Relaxed structures: Pnma YF3(101) on C2/c NdNbO4(22-1)

1 cell of YF3(101) on 1 of NdNbO4(22-1), with [010] along [1-10]; the film is strained by +1.7% and −2.6% in the plane and +0.6% along its normal. The learned potential PET-MAD placed the film on the substrate, for up to three pairs of terminations. DFT then relaxed up to 6 Å on each side of the interface, with the rest of the substrate held and the rest of the film rigid, and the same atoms of each slab alone.

The interface (72 F, 12 Nb, 12 Nd, 48 O and 24 Y atoms), relaxed in r2SCAN+rVV10:
168
Lattice="6.7012 0 0 -0.2422 7.7823 0 0 0 56" pbc="T T F"
O 1.882 7.749 7.568
O 0.384 2.543 8.474
O 4.81 0.501 8.632
O 4.554 3.832 8.77
Nb 5.453 2.19 9.187
Nb 2.528 0.107 9.252
Nd 2.202 3.94 9.252
Nd 5.456 6.121 9.307
O 3.127 6.185 9.669
O 2.953 1.916 9.951
O 0.562 7.513 9.996
O 0.228 4.502 10.564
O 5.679 1.916 11.018
O 2.754 4.378 11.62
O 5.05 6.453 11.59
O 2.803 -0.001 11.976
Nd 0.347 0.303 12.303
Nb 3.339 6.097 12.263
Nd 3.698 2.23 12.389
Nb 0.421 4.203 12.401
O 1.232 2.528 12.837
O 5.404 3.943 13.018
O 1.025 5.896 13.004
O 5.09 0.722 13.742
O 3.557 5.878 14.097
O 3.243 2.716 14.742
O 0.952 0.647 14.762
O 0.698 4.1 14.992
Nb 1.513 2.395 15.317
Nd 4.954 4.345 15.413
Nd 1.624 6.293 15.465
Nb 5.307 0.461 15.562
O 5.88 6.538 15.887
O 3.576 0.14 16.136
O 5.868 2.209 16.117
O 3.02 4.761 16.781
O 1.73 2.134 17.137
O 5.583 4.686 17.801
O 1.173 6.755 17.782
O 5.571 0.357 18.031
Nb 6.144 6.434 18.356
Nd 3.126 0.602 18.453
Nd 6.497 2.55 18.505
Nb 3.237 4.5 18.601
O 4.052 2.795 18.926
O 1.506 4.179 19.176
O 3.798 6.248 19.156
O 1.192 1.017 19.821
O 6.361 6.173 20.177
O 6.064 2.995 20.841
O 3.779 0.971 20.861
O 3.5 4.369 21.093
Nb 4.347 2.687 21.458
Nd 1.064 4.638 21.494
Nd 4.424 6.587 21.526
Nb 1.367 0.748 21.647
O 1.972 6.846 21.91
O 6.344 0.447 22.259
O 1.954 2.48 22.251
O 5.811 5.038 22.837
O 4.542 2.456 23.296
O 4.005 7.016 23.814
O 1.745 5.005 23.889
O 1.587 0.567 24.096
Nb 2.295 6.73 24.465
Nd 5.956 0.789 24.645
Nd 2.513 2.832 24.582
Nb 5.926 4.724 24.664
O 0.14 3.087 25.077
O 4.225 4.485 25.382
O -0.185 6.327 25.4
F 3.735 1.082 25.539
O 2.662 6.607 26.265
F 3.08 2.889 27.029
F 1.312 1.108 27.058
F 5.54 1.248 27.059
Y 3.39 4.973 27.554
Y 3.391 0.744 27.772
F 5.504 4.301 27.94
F 1.223 4.383 27.899
F 4.694 6.738 28.175
Y 0.095 2.379 28.466
F 2.048 6.709 28.633
Y -0.014 5.972 29.005
F 4.676 2.121 29.214
F 2.159 2.099 29.272
F 0.138 0.404 29.628
F 3.373 4.587 29.807
F 0.035 3.916 30.217
F 3.501 0.232 30.563
F 5.357 6.301 30.784
F 1.145 6.243 30.906
Y 3.435 2.413 31.12
Y 3.289 6.024 31.629
F 1.331 1.824 31.682
F 5.546 1.821 31.661
F 2.122 4.132 32.02
F 4.64 4.163 32.01
Y -0.093 7.745 32.106
Y 0.029 3.536 32.56
F 2.02 7.477 32.877
F 4.533 7.466 32.887
F -0.019 5.736 33.278
F 3.438 2.083 33.433
F 0.097 1.423 33.892
F 3.312 5.553 34.051
F 1.271 3.809 34.45
F 5.46 3.825 34.438
Y 3.263 7.755 34.764
Y 3.376 3.553 35.223
F 1.174 7.142 35.29
F 5.365 7.127 35.295
F 2.196 1.682 35.644
F 4.704 1.697 35.64
Y -0.006 5.27 35.708
Y 0.106 1.069 36.167
F 2.096 5.01 36.484
F 4.609 4.999 36.494
F 0.058 3.269 36.885
F 3.273 7.399 37.04
F -0.068 6.738 37.499
F 3.388 3.086 37.658
F 5.537 1.358 38.045
F 1.348 1.342 38.057
Y 3.34 5.288 38.371
Y 3.452 1.085 38.83
F 1.251 4.675 38.897
F 5.442 4.66 38.901
F 4.539 7.012 39.247
Y 0.07 2.803 39.315
F 2.03 6.997 39.251
Y -0.059 6.384 39.773
F 2.173 2.543 40.091
F 4.686 2.532 40.101
F 0.135 0.802 40.492
F 3.35 4.931 40.647
F 0.009 4.271 41.106
F 3.465 0.619 41.265
F 1.183 6.657 41.664
F 5.372 6.673 41.652
Y 3.417 2.821 41.978
Y 3.287 6.401 42.437
F 1.328 2.208 42.504
F 5.519 2.193 42.508
Y 0.149 0.331 42.899
F 2.116 4.526 42.869
F 4.604 4.541 42.87
Y 0.014 3.962 43.428
F 2.265 0.11 43.666
F 4.761 0.083 43.693
F -0.026 6.141 44.001
F 3.432 2.458 44.351
F 0.092 1.742 44.738
F 3.29 5.967 44.899
F 1.256 4.199 45.311
F 5.461 4.231 45.311
Y 3.491 0.429 45.505
Y 3.365 4.041 46.139
F 1.25 7.446 46.124
F 5.232 7.413 46.183
F 2.238 2.025 46.699
F 4.67 2.008 46.687
Y -0.004 5.545 46.843
Y 0.105 1.374 46.938
F 4.681 5.075 47.549
F 2.064 5.207 47.478
F 0.087 3.395 47.712
F -0.052 7.425 48.276

The strained slab of Pnma YF3(101) alone (72 F and 24 Y atoms), relaxed in r2SCAN+rVV10:
96
Lattice="6.7012 0 0 -0.2422 7.7823 0 0 0 35.84" pbc="T T F"
F 3.258 6.771 6.954
F 3.369 2.985 7.524
F 1.394 1.178 7.733
F 5.47 1.311 7.66
Y 3.346 5.02 8.252
Y 3.458 0.845 8.368
F 1.217 4.356 8.504
F 5.482 4.374 8.521
F 4.685 6.753 9.022
Y 0.087 2.347 9.059
F 1.953 6.722 9.082
Y -0.04 5.954 9.7
F 2.195 2.188 9.895
F 4.697 2.157 9.896
F 0.16 0.42 10.3
F 3.359 4.668 10.445
F 0.024 3.926 10.847
F 3.482 0.237 11.192
F 1.184 6.272 11.537
F 5.393 6.301 11.509
Y 3.437 2.414 11.772
F 5.551 1.838 12.329
F 1.336 1.852 12.331
Y 3.303 6.048 12.3
F 4.639 4.171 12.65
F 2.123 4.157 12.662
Y -0.08 7.775 12.759
Y 0.035 3.564 13.216
F 2.025 7.504 13.533
F 4.538 7.494 13.543
F -0.013 5.764 13.934
F 3.444 2.111 14.089
F 0.103 1.451 14.548
F 3.317 5.581 14.707
F 1.277 3.837 15.106
F 5.466 3.853 15.094
Y 3.511 0 15.42
Y 3.381 3.58 15.879
F 1.18 7.169 15.946
F 5.371 7.154 15.95
F 2.201 1.71 16.3
F 4.71 1.725 16.296
Y -0.001 5.297 16.364
Y 0.111 1.097 16.822
F 2.102 5.037 17.14
F 4.615 5.027 17.15
F 0.063 3.297 17.541
F 3.278 7.426 17.696
F -0.063 6.766 18.155
F 3.394 3.114 18.314
F 1.354 1.37 18.713
F 5.543 1.386 18.701
Y 3.346 5.316 19.027
Y 3.458 1.113 19.486
F 1.257 4.702 19.553
F 5.447 4.687 19.557
F 2.036 7.025 19.907
F 4.544 7.04 19.902
Y 0.076 2.83 19.971
Y -0.054 6.412 20.429
F 2.179 2.57 20.746
F 4.692 2.559 20.757
F 0.14 0.83 21.148
F 3.355 4.959 21.302
F 0.014 4.299 21.762
F 3.471 0.647 21.921
F 1.188 6.685 22.319
F 5.377 6.701 22.308
Y 3.423 2.849 22.634
Y 3.292 6.428 23.093
F 1.333 2.235 23.16
F 5.524 2.22 23.164
F 2.121 4.553 23.524
F 4.609 4.569 23.526
Y 0.154 0.358 23.554
Y 0.019 3.99 24.083
F 2.271 0.137 24.321
F 4.766 0.11 24.348
F -0.021 6.168 24.657
F 3.438 2.485 25.007
F 0.098 1.769 25.393
F 3.295 5.995 25.555
F 1.262 4.227 25.966
F 5.467 4.258 25.967
Y 3.496 0.457 26.161
Y 3.37 4.068 26.795
F 5.237 7.44 26.839
F 1.255 7.473 26.78
F 4.676 2.035 27.343
F 2.244 2.052 27.355
Y 0.001 5.572 27.498
Y 0.111 1.401 27.594
F 2.069 5.234 28.134
F 4.686 5.103 28.205
F 0.093 3.423 28.368
F -0.046 7.453 28.932
